Relaxed surfaces of Gd4Al4O11 (Pm)

Miller indices refer to the conventional cell with roughly a = 5.2 Å, b = 7.4 Å, c = 5.3 Å, beta = 90.1°. A slab's termination, or an adsorbate's site, needn't be the most stable one. Unless it was free, the lattice is the bulk crystal's, which may come from another functional.

A (012) slab (20 Al, 20 Gd and 55 O atoms), relaxed in r2SCAN with the first 36 atoms held:
95
Lattice="5.243 0 0 -0.016 15.7488 0 0 0 27.8486" pbc="T T F"
O 4.142 2.812 11.688
O 3.782 10.677 11.701
Gd 0.07 5.122 11.86
Gd 2.611 13.003 11.878
O 3.024 5.22 12.134
O 1.161 7.07 12.6
O 1.504 14.924 12.608
Al 2.651 3.455 12.679
Al 0.028 11.33 12.674
O 3.782 7.707 12.762
O 4.126 15.566 12.758
O 2.283 1.672 13.224
O 0.4 9.552 13.24
Gd 5.236 1.77 13.497
Gd 2.687 9.642 13.491
O 1.161 4.084 13.667
O 1.504 11.979 13.66
Al 0.028 7.818 13.929
Al 2.635 15.697 13.932
O 3.782 3.694 14.196
O 4.126 11.577 14.183
Gd 2.611 6.02 14.372
Gd 0.054 13.888 14.355
O 3.008 13.985 14.628
O 1.161 0.087 15.095
O 1.504 7.941 15.103
Al 0.028 4.347 15.169
Al 2.635 12.22 15.174
O 3.782 0.724 15.257
O 4.126 8.583 15.253
O 0.4 2.569 15.735
O 2.267 10.438 15.719
Gd 2.687 2.659 15.985
Gd 5.22 10.535 15.992
O 1.504 4.995 16.155
O 1.145 12.849 16.161
Al 2.709 1.508 7.701
O 0.623 7.152 7.872
O 4.395 13.663 8.001
O 2.31 15.48 8.179
Gd 2.464 8.292 8.389
Gd 0.083 15.581 8.547
O 1.518 10.166 8.67
O 1.328 2.198 8.761
Al 2.885 13.945 9.007
Al 0.144 6.101 9.124
Gd 0.022 11.869 9.144
O 3.856 1.829 9.229
O 4.084 9.828 9.24
Gd 2.652 3.986 9.412
O 4.915 4.379 9.466
O 3.004 12.246 9.667
O 1.16 13.985 10.015
Al 0.087 2.481 10.115
O 1.629 5.996 10.102
Al 2.624 10.503 10.146
O 4.183 6.859 10.194
O 3.782 14.719 10.367
O 2.21 8.601 10.671
O 0.445 0.744 10.773
Gd 2.711 0.852 11.029
Gd 5.172 8.859 10.975
O 1.496 3.22 11.165
O 1.13 11.08 11.155
Al 2.653 6.93 11.4
Al 0.045 14.76 11.448
Al 0.009 0.868 16.436
Al 2.624 8.73 16.432
O 4.138 4.644 16.637
Gd 0.073 6.87 16.804
O 3.725 12.515 16.811
Gd 2.56 14.753 16.918
O 3.027 7.046 17.146
O 4.809 14.87 17.255
O 1.542 0.933 17.527
O 1.054 8.85 17.525
Al 0.098 13.097 17.58
O 4.176 1.716 17.758
Al 2.727 5.269 17.753
O 3.672 9.558 17.777
O 2.377 3.472 18.212
O 0.259 11.362 18.242
Gd 0.077 3.635 18.5
O 1.243 5.915 18.686
Gd 2.51 11.432 18.66
O 1.41 13.691 18.686
Al 2.506 1.73 18.877
Al 0.066 9.607 18.944
O 3.96 5.554 19.157
Gd 0.057 0.111 19.408
Gd 2.667 7.958 19.352
O 3.212 0.367 19.752
O 0.939 2.036 19.818
O 1.648 9.823 19.868
Al 0.062 6.374 20.052

A (210) slab (20 Al, 20 Gd and 55 O atoms, net moment 2 μB), relaxed in r2SCAN with the first 33 atoms held:
95
Lattice="5.2984 0 0 0.0159 15.7302 0 0 0 27.6796" pbc="T T F"
O 3.561 10.25 11.59
Gd 5.276 15.727 11.913
Gd 2.612 7.835 11.988
O 0.912 13.336 12.31
O 2.352 15.589 12.303
O 1.271 5.985 12.492
Al 2.403 1.741 12.575
Al 5.065 9.606 12.568
O 3.561 13.199 12.633
O 3.911 5.855 12.82
Gd 4.846 3.467 13.22
Gd 2.224 11.357 13.152
O 1.271 8.958 13.543
O 5.144 11.221 13.535
O 0.896 1.608 13.724
Al 2.403 5.216 13.803
Al 5.065 13.086 13.798
O 3.911 8.853 13.879
O 3.545 1.511 14.062
O 4.979 14.964 14.072
Gd 5.26 6.988 14.385
Gd 2.612 14.827 14.46
O 0.896 4.597 14.781
O 2.336 6.85 14.775
Al 5.049 0.867 15.039
Al 2.403 8.732 15.046
O 1.271 12.976 14.963
O 3.545 4.46 15.105
O 3.911 12.847 15.291
Gd 2.208 2.618 15.624
Gd 4.846 10.459 15.692
O 1.256 0.22 16.014
O 5.128 2.483 16.006
O 3.16 15.425 7.937
O 4.05 7.263 7.992
O 5.273 13.542 8.156
Gd 2.141 13.572 8.296
Gd 4.918 5.107 8.45
O 0.986 3.396 8.928
Al 2.512 7.029 8.902
Al 4.702 15.075 8.869
Gd 2.249 1.401 9.149
O 3.605 3.337 9.122
O 4.095 10.652 9.097
O 5.151 1.01 9.152
Gd 5.083 8.698 9.353
O 2.234 8.703 9.605
O 0.941 6.357 9.808
O 1.331 14.778 10.042
Al 5.012 2.618 10.082
Al 2.572 10.454 10.142
O 2.207 12.249 10.093
O 3.505 6.219 10.231
O 3.955 14.402 10.37
Gd 5.036 12.278 10.496
Gd 2.229 4.317 10.726
O 1.242 2.022 11.148
O 5.117 4.287 11.065
O 0.941 10.332 11.198
O 3.887 1.905 11.416
Al 5.065 6.102 11.359
Al 2.427 14.032 11.357
O 4.948 7.98 11.561
Al 5.031 4.361 16.247
O 0.907 8.574 16.195
Al 2.405 12.155 16.234
O 3.873 0.157 16.375
O 4.912 6.231 16.514
O 3.534 8.58 16.518
Gd 5.278 13.997 16.771
Gd 2.55 6.113 16.909
O 0.834 11.772 17.16
O 2.399 13.836 17.194
O 1.245 4.284 17.362
Al 5.02 7.884 17.555
Al 2.439 15.685 17.604
O 3.877 4.031 17.733
O 3.51 11.43 17.72
Gd 4.898 1.759 18.19
Gd 2.287 9.383 18.406
O 5.161 9.516 18.423
O 1.142 7.066 18.521
O 0.891 15.412 18.616
Al 2.183 3.517 18.739
O 3.739 7.135 18.694
Al 5.266 11.278 18.654
O 3.592 15.429 19.047
Gd 2.528 12.951 19.216
Gd 5.049 5.188 19.288
O 4.888 13.024 19.267
O 0.581 3.116 19.582
O 2.599 4.988 19.742
O 1.503 11.141 19.651
Al 5.037 14.758 19.793
Al 2.408 6.816 19.994

A (012) slab (20 Al, 20 Gd and 55 O atoms), relaxed in r2SCAN with the first 36 atoms held:
95
Lattice="5.243 0 0 -0.016 15.7488 0 0 0 27.7872" pbc="T T F"
O 3.798 1.911 11.706
O 4.142 9.795 11.693
Gd 2.627 4.237 11.883
Gd 0.07 12.105 11.865
O 3.024 12.203 12.139
O 1.52 6.159 12.613
O 1.161 14.053 12.605
Al 0.044 2.565 12.679
Al 2.651 10.438 12.685
O 4.142 6.8 12.763
O 3.782 14.69 12.767
O 0.416 0.786 13.245
O 2.283 8.655 13.229
Gd 2.703 0.876 13.496
Gd -0.007 8.753 13.502
O 1.52 3.213 13.665
O 1.161 11.067 13.672
Al 2.651 6.931 13.937
Al 0.028 14.801 13.934
O 4.142 2.812 14.188
O 3.782 10.677 14.201
Gd 0.07 5.122 14.36
Gd 2.611 13.003 14.378
O 3.024 5.22 14.634
O 1.161 7.07 15.1
O 1.504 14.924 15.108
Al 2.651 3.455 15.179
Al 0.028 11.33 15.174
O 3.782 7.707 15.262
O 4.126 15.566 15.258
O 2.283 1.672 15.724
O 0.4 9.552 15.74
Gd 5.236 1.77 15.997
Gd 2.687 9.642 15.99
O 1.161 4.084 16.166
O 1.504 11.979 16.16
Al 2.72 8.466 7.665
Al 0.045 0.566 7.88
O 4.421 4.951 8.049
O 3.528 12.78 8.035
O 0.383 14.581 8.149
O 2.292 6.714 8.214
Gd 0.069 6.936 8.498
Gd 2.621 14.669 8.588
O 1.374 1.397 8.672
O 1.309 9.166 8.716
Al 2.887 5.202 9.008
Al 5.081 13 8.99
O 4.045 0.916 9.137
O 3.864 8.869 9.226
Gd 2.617 11.097 9.202
Gd 0.033 3.368 9.379
O 2.979 3.438 9.627
O 1.546 13.123 10.04
Al 2.591 1.659 10.101
O 1.197 5.225 10.061
Al 0.106 9.488 10.137
O 3.796 5.945 10.381
O 4.172 13.843 10.352
O 2.24 15.625 10.737
O 0.444 7.742 10.764
Gd 2.721 7.902 10.997
Gd 5.227 0.023 11.062
O 1.51 10.231 11.145
O 1.172 2.296 11.186
Al 0.064 6.051 11.451
Al 2.645 13.898 11.455
Al 0.062 7.819 16.371
Al 2.58 15.692 16.427
O 3.791 3.641 16.745
O 4.142 11.615 16.704
Gd 0.013 13.807 16.795
Gd 2.584 6.036 16.921
O 4.857 6.168 17.131
O 2.987 14.027 17.081
O 1.067 0.024 17.506
O 1.507 7.965 17.524
Al 0.063 4.358 17.744
Al 2.612 12.222 17.714
O 3.689 0.674 18.216
O 0.459 2.522 18.282
O 2.446 10.417 18.279
O 1.535 4.985 18.6
O 1.117 12.878 18.596
Gd 2.77 3.156 18.72
Al 0.144 0.861 18.798
Gd 5.061 10.999 18.826
Al 2.072 8.835 18.998
O 4.197 4.676 19.184
O 3.668 12.667 19.203
Gd 2.428 14.602 19.331
Gd 5.028 6.899 19.397
O 3.089 7.636 19.688
O 0.543 9.089 19.819
O 0.863 0.153 20.174

A (100) slab (8 Al, 8 Gd and 22 O atoms), relaxed in r2SCAN with the first 15 atoms held:
38
Lattice="5.2984 0 0 0 7.4154 0 0 0 25.5136" pbc="T T F"
O 4.963 0 11.077
Al 5.049 1.862 11.445
Gd 2.208 3.708 11.413
Al 5.049 5.553 11.445
Gd 2.596 0 11.489
O 5.128 3.708 11.819
O 1.256 1.577 12.581
O 1.256 5.839 12.581
O 3.895 1.59 12.933
O 3.895 5.825 12.933
Gd 5.244 0 14.031
Al 2.387 1.865 14.074
Gd 4.83 3.708 14.107
Al 2.387 5.551 14.074
O 2.321 0 14.445
O 4.071 1.763 7.892
O 4.071 5.652 7.892
Gd 4.985 3.708 8.585
Gd 5.099 0 8.756
Al 2.54 1.857 8.883
Al 2.54 5.559 8.883
O 2.217 0 8.971
O 0.918 2.133 9.897
O 0.918 5.282 9.897
O 3.494 2.074 10.415
O 3.494 5.341 10.415
O 0.867 2.107 15.102
O 0.867 5.308 15.102
O 3.587 2.069 15.591
O 3.587 5.347 15.591
O 4.9 0 16.604
Al 5.239 1.921 16.643
Al 5.239 5.495 16.643
Gd 2.484 0 16.74
Gd 2.413 3.708 16.846
O 4.864 3.708 17.11
O 1.481 1.78 17.611
O 1.481 5.635 17.611

A (010) slab (8 Al, 8 Gd and 22 O atoms), relaxed in r2SCAN:
38
Lattice="5.2984 0 0 0.0318 10.4859 0 0 0 22.7954" pbc="T T F"
O 5.265 7.467 7.614
Gd 4.997 5.285 7.899
Gd 2.223 7.733 7.919
O 3.735 3.746 9.171
O 3.539 9.059 9.182
O 0.911 3.963 9.318
O 1.072 9.272 9.304
Al 2.432 5.006 9.439
Al 5.033 8.015 9.39
O 3.869 6.41 9.636
Al 5.048 2.574 9.731
O 1.249 6.593 9.738
Al 2.444 10.441 9.722
O 3.799 1.184 9.922
O 1.147 1.344 9.94
O 2.439 4.795 11.294
O 4.961 8.209 11.276
Gd 5.178 0.017 11.422
Gd 2.517 2.503 11.427
Gd 5.194 5.26 11.374
Gd 2.533 7.746 11.368
O 4.945 2.966 11.52
O 2.455 10.038 11.501
O 3.815 6.427 12.873
O 1.163 6.587 12.856
O 1.233 1.35 13.058
Al 2.428 5.198 13.073
Al 5.064 7.817 13.065
O 3.853 1.167 13.159
Al 5.017 2.772 13.405
Al 2.448 10.249 13.357
O 1.057 4.029 13.491
O 0.927 9.206 13.478
O 3.523 3.816 13.614
O 3.751 8.989 13.624
Gd 4.981 0.042 14.896
Gd 2.207 2.49 14.877
O 5.25 2.224 15.182

A (010) slab with CO added as an adsorbate (8 Al, 1 C, 8 Gd and 23 O atoms), relaxed in r2SCAN with the first 23 atoms held:
40
Lattice="5.2984 0 0 0.0318 10.4859 0 0 0 22.7954" pbc="T T F"
O 5.265 7.467 6.364
Gd 4.997 5.285 6.649
Gd 2.223 7.733 6.669
O 3.735 3.746 7.921
O 3.539 9.059 7.932
O 0.911 3.963 8.068
Al 5.033 8.015 8.14
O 1.072 9.272 8.054
Al 2.432 5.006 8.189
O 3.869 6.41 8.386
Al 5.048 2.574 8.481
O 1.249 6.593 8.488
Al 2.444 10.441 8.472
O 3.799 1.184 8.672
O 1.147 1.344 8.69
O 2.439 4.795 10.044
O 4.961 8.209 10.026
Gd 5.194 5.26 10.124
Gd 2.533 7.746 10.118
Gd 5.178 0.017 10.172
Gd 2.517 2.503 10.177
O 4.945 2.966 10.27
O 2.455 10.038 10.251
O 3.81 6.459 11.621
O 1.158 6.561 11.601
O 1.156 1.309 11.765
Al 2.452 5.2 11.826
Al 5.083 7.826 11.818
O 3.739 1.219 11.966
Al 2.467 10.256 12.07
Al 5.045 2.76 12.163
O 1.125 3.982 12.231
O 0.996 9.158 12.219
O 3.594 3.868 12.385
O 3.809 9.052 12.383
Gd 2.275 2.458 13.578
Gd 5.116 0.016 13.72
O 0.017 2.213 13.925
C 2.454 0.079 14.398
O 1.665 10.03 15.186

A (010) slab with CO added as an adsorbate (8 Al, 1 C, 8 Gd and 23 O atoms), relaxed in r2SCAN with the first 23 atoms held:
40
Lattice="5.2984 0 0 0.0318 10.4859 0 0 0 22.7954" pbc="T T F"
O 5.265 7.467 6.364
Gd 4.997 5.285 6.649
Gd 2.223 7.733 6.669
O 3.735 3.746 7.921
O 3.539 9.059 7.932
O 0.911 3.963 8.068
Al 5.033 8.015 8.14
O 1.072 9.272 8.054
Al 2.432 5.006 8.189
O 3.869 6.41 8.386
Al 5.048 2.574 8.481
O 1.249 6.593 8.488
Al 2.444 10.441 8.472
O 3.799 1.184 8.672
O 1.147 1.344 8.69
O 2.439 4.795 10.044
O 4.961 8.209 10.026
Gd 5.194 5.26 10.124
Gd 2.533 7.746 10.118
Gd 5.178 0.017 10.172
Gd 2.517 2.503 10.177
O 4.945 2.966 10.27
O 2.455 10.038 10.251
O 3.815 6.428 11.622
O 1.162 6.591 11.602
O 3.871 1.163 11.842
Al 2.416 5.205 11.822
Al 5.071 7.83 11.821
O 1.282 1.327 11.859
Al 2.468 10.26 12.064
Al 4.961 2.776 12.159
O 1.019 4.037 12.251
O 3.75 8.994 12.349
O 0.944 9.215 12.263
O 3.481 3.819 12.361
Gd 2.132 2.499 13.629
Gd 4.924 0.023 13.716
O 5.164 2.234 13.914
C 2.377 0.155 14.427
O 3.176 10.04 15.223

A (010) slab with CO added as an adsorbate (8 Al, 1 C, 8 Gd and 23 O atoms), relaxed in r2SCAN with the first 23 atoms held:
40
Lattice="5.2984 0 0 0.0318 10.4859 0 0 0 22.7954" pbc="T T F"
O 5.265 7.467 6.364
Gd 4.997 5.285 6.649
Gd 2.223 7.733 6.669
O 3.735 3.746 7.921
O 3.539 9.059 7.932
O 0.911 3.963 8.068
Al 5.033 8.015 8.14
O 1.072 9.272 8.054
Al 2.432 5.006 8.189
O 3.869 6.41 8.386
Al 5.048 2.574 8.481
O 1.249 6.593 8.488
Al 2.444 10.441 8.472
O 3.799 1.184 8.672
O 1.147 1.344 8.69
O 2.439 4.795 10.044
O 4.961 8.209 10.026
Gd 5.194 5.26 10.124
Gd 2.533 7.746 10.118
Gd 5.178 0.017 10.172
Gd 2.517 2.503 10.177
O 4.945 2.966 10.27
O 2.455 10.038 10.251
O 3.81 6.458 11.618
O 1.158 6.566 11.6
O 1.162 1.303 11.779
Al 2.451 5.205 11.823
Al 5.077 7.826 11.818
O 3.744 1.21 12
Al 2.455 10.238 12.072
Al 5.049 2.787 12.167
O 1.124 3.997 12.218
O 0.976 9.165 12.187
O 3.589 3.871 12.38
O 3.795 9.04 12.399
Gd 2.269 2.475 13.607
Gd 5.107 0.059 13.69
O 0.039 2.261 13.916
C 2.155 0.056 14.388
O 3.175 0.416 15.067

A (010) slab (8 Al, 8 Gd and 22 O atoms), relaxed in HSE06+D4 with the first 23 atoms held:
38
Lattice="5.2984 0 0 0.0318 10.4859 0 0 0 22.7954" pbc="T T F"
O 5.265 7.467 6.364
Gd 4.997 5.285 6.649
Gd 2.223 7.733 6.669
O 3.735 3.746 7.921
O 3.539 9.059 7.932
O 0.911 3.963 8.068
Al 5.033 8.015 8.14
O 1.072 9.272 8.054
Al 2.432 5.006 8.189
O 3.869 6.41 8.386
Al 5.048 2.574 8.481
O 1.249 6.593 8.488
Al 2.444 10.441 8.472
O 3.799 1.184 8.672
O 1.147 1.344 8.69
O 2.439 4.795 10.044
O 4.961 8.209 10.026
Gd 5.194 5.26 10.124
Gd 2.533 7.746 10.118
Gd 5.178 0.017 10.172
Gd 2.517 2.503 10.177
O 4.945 2.966 10.27
O 2.455 10.038 10.251
O 3.813 6.425 11.61
O 1.161 6.589 11.593
O 1.246 1.356 11.787
Al 2.425 5.199 11.807
Al 5.061 7.817 11.799
O 3.867 1.164 11.885
Al 5.011 2.777 12.136
Al 2.444 10.242 12.095
O 1.051 4.033 12.226
O 0.916 9.213 12.21
O 3.512 3.81 12.349
O 3.748 8.986 12.363
Gd 4.973 0.047 13.618
Gd 2.194 2.485 13.593
O 5.254 2.221 13.901

A (010) slab with CO added as an adsorbate (8 Al, 1 C, 8 Gd and 23 O atoms), relaxed in HSE06+D4 with the first 23 atoms held:
40
Lattice="5.2984 0 0 0.0318 10.4859 0 0 0 22.7954" pbc="T T F"
O 5.265 7.467 6.364
Gd 4.997 5.285 6.649
Gd 2.223 7.733 6.669
O 3.735 3.746 7.921
O 3.539 9.059 7.932
O 0.911 3.963 8.068
Al 5.033 8.015 8.14
O 1.072 9.272 8.054
Al 2.432 5.006 8.189
O 3.869 6.41 8.386
Al 5.048 2.574 8.481
O 1.249 6.593 8.488
Al 2.444 10.441 8.472
O 3.799 1.184 8.672
O 1.147 1.344 8.69
O 2.439 4.795 10.044
O 4.961 8.209 10.026
Gd 5.194 5.26 10.124
Gd 2.533 7.746 10.118
Gd 5.178 0.017 10.172
Gd 2.517 2.503 10.177
O 4.945 2.966 10.27
O 2.455 10.038 10.251
O 3.808 6.466 11.604
O 1.156 6.562 11.587
O 1.146 1.295 11.751
Al 2.457 5.206 11.808
Al 5.078 7.829 11.804
O 3.716 1.22 11.992
Al 2.453 10.236 12.052
Al 5.063 2.793 12.152
O 1.147 3.984 12.192
O 0.984 9.159 12.173
O 3.605 3.883 12.375
O 3.807 9.058 12.381
Gd 2.297 2.46 13.564
Gd 5.127 0.062 13.662
O 0.067 2.255 13.885
C 2.125 0.043 14.428
O 3.159 0.507 15.005
